Relaxed structures: P4/mmm TaRu(111) on Pcca BiGaO3(001)

5 cells of TaRu(111) on 3 of BiGaO3(001), with [1-21] along [1-10]; the film is strained by −0.9% and −2.1% in the plane and +2.0% along its normal. The learned potential PET-MAD placed the film on the substrate, for up to three pairs of terminations. DFT then relaxed up to 6 Å on each side of the interface, with the rest of the substrate held and the rest of the film rigid, and the same atoms of each slab alone.

The interface (24 Bi, 24 Ga, 72 O, 35 Ru and 35 Ta atoms), relaxed in r2SCAN+rVV10:
190
Lattice="5.1431 5.4134 0 -10.2863 5.4134 0 0 0 46.08" pbc="T T F"
O -1.746 3.028 6.931
O -6.889 8.441 6.931
O -1.746 8.442 6.931
Bi -5.417 4.145 7.941
Bi -0.274 4.145 7.941
Bi -5.417 9.559 7.941
Ga -2.434 2.04 8.272
Ga -7.577 7.453 8.272
Ga -2.434 7.453 8.272
O 0.916 2.176 8.588
O -4.228 7.589 8.588
O 0.916 7.589 8.588
O -6.655 5.956 8.86
O -1.512 5.956 8.86
O 3.631 5.956 8.86
O -1.524 3.261 9.557
O -6.667 8.675 9.557
O -1.524 8.675 9.557
O -4.262 4.848 10.052
O 0.881 4.848 10.052
O -4.262 10.261 10.052
Bi -0.081 1.34 10.359
Bi -5.224 6.753 10.359
Bi -0.081 6.754 10.359
Ga -7.834 4.161 10.701
Ga -2.691 4.161 10.701
Ga 2.452 4.161 10.701
O -3.263 2.678 11.715
O 1.88 2.678 11.715
O -3.263 8.092 11.715
O -6.973 5.403 11.775
O -1.83 5.403 11.775
O 3.313 5.403 11.775
Ga -2.572 1.353 12.828
Ga -7.715 6.767 12.828
Ga -2.572 6.767 12.828
Bi -5.143 4.06 13.093
Bi 0 4.06 13.093
Bi -5.143 9.473 13.093
O -1.187 2.194 13.714
O -9.099 5.926 13.714
O -3.956 5.926 13.714
O 1.187 5.926 13.714
O -6.33 7.608 13.714
O -1.187 7.608 13.714
O -3.956 3.219 14.722
O 1.187 3.219 14.722
O -6.33 4.901 14.722
O -1.187 4.901 14.722
O 3.956 4.901 14.722
O -3.956 8.632 14.722
Bi 0 1.353 15.343
Bi -5.143 6.767 15.343
Bi 0 6.767 15.343
Ga -7.715 4.06 15.608
Ga -2.572 4.06 15.608
Ga 2.572 4.06 15.608
O -1.854 2.707 16.687
O -8.432 5.413 16.687
O -3.289 5.413 16.687
O 1.854 5.413 16.687
O -6.997 8.12 16.687
O -1.854 8.12 16.687
Ga -2.572 1.353 17.767
Ga -7.715 6.767 17.767
Ga -2.572 6.767 17.767
Bi -5.143 4.06 18.032
Bi 0 4.06 18.032
Bi -5.143 9.473 18.032
O -3.956 2.194 18.653
O 1.187 2.194 18.653
O -6.33 5.926 18.653
O -1.187 5.926 18.653
O 3.956 5.926 18.653
O -3.956 7.608 18.653
O -1.187 3.219 19.66
O -9.099 4.901 19.66
O -3.956 4.901 19.66
O 1.187 4.901 19.66
O -6.33 8.632 19.66
O -1.187 8.632 19.66
Bi 0 1.353 20.282
Bi -5.143 6.767 20.282
Bi 0 6.767 20.282
Ga -7.715 4.06 20.547
Ga -2.572 4.06 20.547
Ga 2.572 4.06 20.547
O -3.283 2.721 21.621
O 1.924 2.675 21.602
O -6.908 5.386 21.619
O -1.864 5.426 21.642
O 3.28 5.419 21.622
O -3.19 8.117 21.684
Ga -7.789 6.66 22.658
Ga 2.445 6.698 22.654
Ga -2.699 6.66 22.765
Bi -0.124 3.949 22.913
Bi -5.256 9.317 22.932
Bi -5.307 3.925 23.023
O -9.373 5.846 23.136
O 0.859 5.936 23.268
O -4.249 5.812 23.371
O -1.592 2.172 23.847
O -6.711 7.535 23.894
O -1.59 7.5 24.042
O -1.405 4.742 24.449
O 3.848 4.784 24.498
O -4.091 8.42 24.517
O 1.054 3.3 24.561
O -6.602 4.749 24.556
O -4.138 3.01 24.686
Bi -0.024 1.186 25.142
Bi -0.022 6.485 25.209
Bi -5.317 6.599 25.249
Ga -2.397 3.376 25.294
Ga 2.678 3.658 25.434
Ga -2.451 8.783 25.388
O 2.107 5.589 26.363
O -9.271 5.002 26.566
O -3.044 4.717 26.656
Ru -1.802 1.409 27.55
Ru -7.997 7.782 27.636
Ru -5.029 4.672 27.665
Ru -0.987 5.708 27.685
Ru -3.896 8.726 27.651
Ta 1.569 4.836 28.041
Ta -2.56 3.685 28.223
Ta -9.743 5.919 28.172
Ta -1.537 8.14 28.198
Ta -5.674 7.039 28.26
Ru -0.163 3.072 29.309
Ru 3.932 4.218 29.336
Ru 0.871 7.371 29.317
Ru -7.381 5.246 29.385
Ru -3.268 6.358 29.384
Ta -1.887 1.225 30.106
Ta 2.216 2.35 30.143
Ta -4.956 4.481 30.118
Ta -0.84 5.553 30.136
Ta -3.926 8.847 30.145
Ru 1.546 4.862 31.049
Ru -5.67 7.061 31.047
Ru 0.508 0.551 31.074
Ru -2.565 3.765 31.052
Ru -1.535 8.102 31.062
Ta -0.156 3.01 32.013
Ta -7.338 5.182 32.034
Ta -3.254 6.257 32.025
Ta 0.874 7.336 32.018
Ta -6.331 9.514 32.023
Ru -1.855 1.143 32.908
Ru -4.941 4.391 32.908
Ru -0.826 5.474 32.908
Ru -8.026 7.639 32.908
Ru -3.912 8.722 32.908
Ta -2.517 3.584 33.833
Ta 1.597 4.667 33.833
Ta -9.718 5.749 33.833
Ta -5.603 6.832 33.833
Ta -1.489 7.915 33.833
Ru -0.1 2.791 34.82
Ru -7.3 4.956 34.82
Ru -3.186 6.039 34.82
Ru 0.929 7.122 34.82
Ru -6.272 9.287 34.82
Ta -1.812 0.978 35.679
Ta -4.897 4.226 35.679
Ta -0.783 5.308 35.679
Ta -7.983 7.474 35.679
Ta -3.869 8.556 35.679
Ru -2.489 3.464 36.581
Ru 1.625 4.547 36.581
Ru -9.69 5.629 36.581
Ru -5.575 6.712 36.581
Ru -1.46 7.795 36.581
Ta -0.09 2.738 37.67
Ta -7.29 4.904 37.67
Ta -3.176 5.986 37.67
Ta 0.939 7.069 37.67
Ta -6.262 9.234 37.67
Ru -4.891 4.176 38.34
Ru -0.777 5.259 38.34
Ru 3.338 6.341 38.34
Ru -7.977 7.424 38.34
Ru -3.863 8.507 38.34
Ta -2.494 3.471 39.176
Ta 1.62 4.554 39.176
Ta -9.695 5.637 39.176
Ta -5.58 6.719 39.176
Ta -1.466 7.802 39.176

The strained slab of P4/mmm TaRu(111) alone (35 Ru and 35 Ta atoms), relaxed in r2SCAN+rVV10:
70
Lattice="5.1431 5.4134 0 -10.2863 5.4134 0 0 0 25.6" pbc="T T F"
Ru -1.934 1.459 7.072
Ru 2.183 2.541 7.072
Ru -5.019 4.707 7.071
Ru -0.904 5.79 7.072
Ru -3.99 9.037 7.072
Ta 0.478 0.657 7.672
Ta -2.609 3.905 7.671
Ta 1.507 4.986 7.671
Ta -5.693 7.151 7.671
Ta -1.578 8.236 7.671
Ru -0.214 3.225 8.655
Ru 3.9 4.307 8.655
Ru -7.415 5.389 8.655
Ru -3.3 6.473 8.656
Ru 0.814 7.555 8.657
Ta -1.914 1.384 9.524
Ta 2.2 2.466 9.524
Ta -5 4.632 9.523
Ta -0.885 5.714 9.524
Ta -3.972 8.963 9.524
Ru 0.482 0.662 10.397
Ru -2.604 3.91 10.397
Ru 1.511 4.993 10.397
Ru -5.69 7.158 10.398
Ru -1.575 8.241 10.396
Ta -0.173 3.082 11.404
Ta 3.942 4.164 11.404
Ta -7.373 5.247 11.404
Ta -3.258 6.329 11.404
Ta 0.856 7.412 11.405
Ru -1.856 1.154 12.294
Ru -4.942 4.402 12.294
Ru -0.827 5.484 12.294
Ru -8.028 7.65 12.294
Ru -3.913 8.732 12.294
Ta -2.519 3.595 13.219
Ta 1.596 4.678 13.219
Ta -9.719 5.76 13.219
Ta -5.605 6.843 13.219
Ta -1.49 7.926 13.219
Ru -0.101 2.802 14.206
Ru -7.302 4.967 14.206
Ru -3.187 6.05 14.206
Ru 0.927 7.132 14.206
Ru -6.273 9.298 14.206
Ta -1.813 0.988 15.066
Ta -4.899 4.237 15.066
Ta -0.784 5.319 15.066
Ta -7.985 7.484 15.066
Ta -3.87 8.567 15.066
Ru -2.49 3.475 15.967
Ru 1.624 4.558 15.967
Ru -9.691 5.64 15.967
Ru -5.576 6.723 15.967
Ru -1.462 7.806 15.967
Ta -0.091 2.749 17.056
Ta -7.292 4.915 17.056
Ta -3.177 5.997 17.056
Ta 0.937 7.08 17.056
Ta -6.263 9.245 17.056
Ru -4.893 4.187 17.727
Ru -0.778 5.27 17.727
Ru 3.336 6.352 17.727
Ru -7.978 7.435 17.727
Ru -3.864 8.518 17.727
Ta -2.496 3.482 18.562
Ta 1.619 4.565 18.562
Ta -9.696 5.647 18.562
Ta -5.581 6.73 18.562
Ta -1.467 7.813 18.562

The interface (24 Bi, 24 Ga, 72 O, 35 Ru and 35 Ta atoms), relaxed in r2SCAN+rVV10:
190
Lattice="5.1431 5.4134 0 -10.2863 5.4134 0 0 0 46.08" pbc="T T F"
O -1.746 3.028 6.579
O -6.889 8.441 6.579
O -1.746 8.442 6.579
Bi -5.417 4.145 7.589
Bi -0.274 4.145 7.589
Bi -5.417 9.559 7.589
Ga -2.434 2.04 7.92
Ga -7.577 7.453 7.92
Ga -2.434 7.453 7.92
O 0.916 2.176 8.237
O -4.228 7.589 8.237
O 0.916 7.589 8.237
O -6.655 5.956 8.509
O -1.512 5.956 8.509
O 3.631 5.956 8.509
O -1.524 3.261 9.205
O -6.667 8.675 9.205
O -1.524 8.675 9.205
O -4.262 4.848 9.7
O 0.881 4.848 9.7
O -4.262 10.261 9.7
Bi -0.081 1.34 10.007
Bi -5.224 6.753 10.007
Bi -0.081 6.754 10.007
Ga -7.834 4.161 10.35
Ga -2.691 4.161 10.35
Ga 2.452 4.161 10.35
O -3.263 2.678 11.363
O 1.88 2.678 11.363
O -6.973 5.403 11.423
O -1.83 5.403 11.423
O 3.313 5.403 11.423
O -3.263 8.092 11.363
Ga -2.572 1.353 12.476
Ga -7.715 6.767 12.476
Ga -2.572 6.767 12.476
Bi -5.143 4.06 12.741
Bi 0 4.06 12.741
Bi -5.143 9.473 12.741
O -1.187 2.194 13.362
O -9.099 5.926 13.362
O -3.956 5.926 13.362
O 1.187 5.926 13.362
O -6.33 7.608 13.362
O -1.187 7.608 13.362
O -3.956 3.219 14.37
O 1.187 3.219 14.37
O -6.33 4.901 14.37
O -1.187 4.901 14.37
O 3.956 4.901 14.37
O -3.956 8.632 14.37
Bi 0 1.353 14.991
Bi -5.143 6.767 14.991
Bi 0 6.767 14.991
Ga -7.715 4.06 15.256
Ga -2.572 4.06 15.256
Ga 2.572 4.06 15.256
O -1.854 2.707 16.335
O -8.432 5.413 16.335
O -3.289 5.413 16.335
O 1.854 5.413 16.335
O -6.997 8.12 16.335
O -1.854 8.12 16.335
Ga -2.572 1.353 17.415
Ga -7.715 6.767 17.415
Ga -2.572 6.767 17.415
Bi -5.143 4.06 17.68
Bi 0 4.06 17.68
Bi -5.143 9.473 17.68
O -3.956 2.194 18.301
O 1.187 2.194 18.301
O -6.33 5.926 18.301
O -1.187 5.926 18.301
O 3.956 5.926 18.301
O -3.956 7.608 18.301
O -1.187 3.219 19.309
O -9.099 4.901 19.309
O -3.956 4.901 19.309
O 1.187 4.901 19.309
O -6.33 8.632 19.309
O -1.187 8.632 19.309
Bi 0 1.353 19.93
Bi -5.143 6.767 19.93
Bi 0 6.767 19.93
Ga -7.715 4.06 20.195
Ga -2.572 4.06 20.195
Ga 2.572 4.06 20.195
O -1.875 5.477 21.249
O -3.403 8.137 21.182
O 1.89 2.621 21.26
O -3.142 2.7 21.313
O -6.941 5.352 21.281
O 3.115 5.386 21.363
Ga -7.674 6.692 22.339
Ga -2.603 6.866 22.253
Ga 2.547 6.777 22.503
Bi 0.066 4.024 22.718
Bi -4.769 4.094 22.652
Bi -5.445 9.485 22.684
O -0.966 1.983 23.18
O 0.965 6.048 23.167
O -3.837 5.971 23.275
O -6.358 7.578 23.268
O -1.479 7.942 23.277
O -8.737 5.64 23.469
O -6.055 4.937 24.148
O -4.11 8.56 24.073
O -3.643 2.977 24.175
Ga -7.675 4.067 24.201
O 1.248 3.168 24.312
O -1.178 4.827 24.29
O 3.752 4.987 24.318
Bi -0.16 6.801 24.827
Bi -5.073 6.75 24.888
Bi 0.015 1.32 24.969
Ga -2.242 3.619 25.352
Ga 2.534 3.999 25.497
O -3.36 5.074 26.041
O -2.428 9.225 26.035
O 1.399 5.603 26.113
Ta -2.511 9.402 27.835
Ta -0.672 1.998 27.914
Ta -3.516 5.13 27.888
Ta 0.821 6.051 27.872
Ta -6.723 8.433 27.918
Ru -4.894 10.098 28.835
Ru -2.902 2.65 28.921
Ru 1.249 3.596 28.882
Ru -5.942 5.789 28.892
Ru -1.837 6.912 28.932
Ta -8.396 6.513 29.449
Ta -5.268 3.29 29.546
Ta -1.119 4.414 29.547
Ta 2.986 5.462 29.5
Ta -4.254 7.619 29.54
Ru -0.448 1.83 30.626
Ru -6.631 8.279 30.614
Ru -2.519 9.413 30.645
Ru -3.55 5.093 30.672
Ru 0.569 6.196 30.659
Ta -2.848 2.579 31.522
Ta 1.27 3.655 31.491
Ta -5.963 5.821 31.494
Ta -1.84 6.915 31.504
Ta -4.942 10.153 31.452
Ru -8.358 6.54 32.337
Ru -5.268 3.308 32.371
Ru -1.139 4.389 32.37
Ru 2.973 5.462 32.374
Ru -4.251 7.648 32.373
Ta -0.49 1.944 33.361
Ta -7.69 4.11 33.361
Ta -3.575 5.192 33.361
Ta 0.539 6.275 33.361
Ta -6.661 8.44 33.361
Ru -2.913 2.751 34.286
Ru 1.202 3.834 34.286
Ru -5.999 5.999 34.286
Ru -1.884 7.082 34.286
Ru -4.97 10.33 34.286
Ta -5.324 3.518 35.169
Ta -1.209 4.601 35.169
Ta 2.905 5.684 35.169
Ta -8.41 6.766 35.169
Ta -4.295 7.849 35.169
Ru -0.535 2.118 36.153
Ru -7.735 4.283 36.153
Ru -3.621 5.366 36.153
Ru 0.494 6.448 36.153
Ru -6.706 8.614 36.153
Ta -2.94 2.853 37.075
Ta 1.175 3.936 37.075
Ta -6.026 6.101 37.075
Ta -1.911 7.184 37.075
Ta -4.997 10.432 37.075
Ru -5.35 3.623 37.859
Ru -1.235 4.706 37.859
Ru 2.879 5.789 37.859
Ru -8.436 6.871 37.859
Ru -4.321 7.954 37.859
Ta -0.549 2.155 38.939
Ta -7.749 4.32 38.939
Ta -3.635 5.403 38.939
Ta 0.48 6.485 38.939
Ta -6.721 8.65 38.939
Ru -2.96 2.947 39.504
Ru 1.155 4.03 39.504
Ru -6.046 6.195 39.504
Ru -1.931 7.278 39.504
Ru -5.017 10.526 39.504

The strained slab of P4/mmm TaRu(111) alone (35 Ru and 35 Ta atoms), relaxed in r2SCAN+rVV10:
70
Lattice="5.1431 5.4134 0 -10.2863 5.4134 0 0 0 25.6" pbc="T T F"
Ta -0.47 1.75 7.059
Ta -3.555 4.998 7.06
Ta 0.559 6.082 7.06
Ta -6.641 8.247 7.06
Ta -2.527 9.33 7.06
Ru -2.859 2.431 7.902
Ru 1.255 3.513 7.902
Ru -5.945 5.678 7.902
Ru -1.831 6.761 7.902
Ru -4.917 10.01 7.902
Ta -5.265 3.16 8.488
Ta -1.15 4.243 8.488
Ta 2.964 5.325 8.488
Ta -8.351 6.409 8.488
Ta -4.236 7.49 8.488
Ru -0.455 1.707 9.612
Ru -3.54 4.956 9.612
Ru 0.575 6.04 9.612
Ru -6.625 8.204 9.613
Ru -2.512 9.287 9.612
Ta -2.864 2.478 10.557
Ta 1.249 3.561 10.556
Ta -5.951 5.726 10.556
Ta -1.836 6.809 10.556
Ta -4.922 10.057 10.556
Ru -5.269 3.224 11.349
Ru 2.961 5.389 11.35
Ru -8.354 6.473 11.35
Ru -1.154 4.308 11.35
Ru -4.24 7.555 11.35
Ta -0.512 1.921 12.405
Ta -7.712 4.087 12.405
Ta -3.598 5.169 12.405
Ta 0.517 6.252 12.405
Ta -6.684 8.418 12.405
Ru -2.935 2.728 13.33
Ru 1.179 3.811 13.33
Ru -6.021 5.976 13.33
Ru -1.907 7.059 13.33
Ru -4.992 10.307 13.33
Ta -5.346 3.495 14.213
Ta -1.232 4.578 14.213
Ta 2.883 5.661 14.213
Ta -8.432 6.744 14.213
Ta -4.318 7.826 14.213
Ru -0.557 2.095 15.197
Ru -7.758 4.26 15.197
Ru -3.643 5.343 15.197
Ru 0.471 6.425 15.197
Ru -6.729 8.591 15.197
Ta -2.962 2.83 16.119
Ta 1.152 3.913 16.119
Ta -6.048 6.078 16.119
Ta -1.934 7.161 16.119
Ta -5.02 10.409 16.119
Ru -5.372 3.6 16.903
Ru -1.258 4.683 16.903
Ru 2.857 5.766 16.903
Ru -8.458 6.848 16.903
Ru -4.344 7.931 16.903
Ta -0.571 2.132 17.983
Ta -7.772 4.297 17.983
Ta -3.657 5.38 17.983
Ta 0.457 6.462 17.983
Ta -6.743 8.628 17.983
Ru -2.982 2.924 18.548
Ru 1.132 4.007 18.548
Ru -6.068 6.172 18.548
Ru -1.954 7.255 18.548
Ru -5.04 10.503 18.548
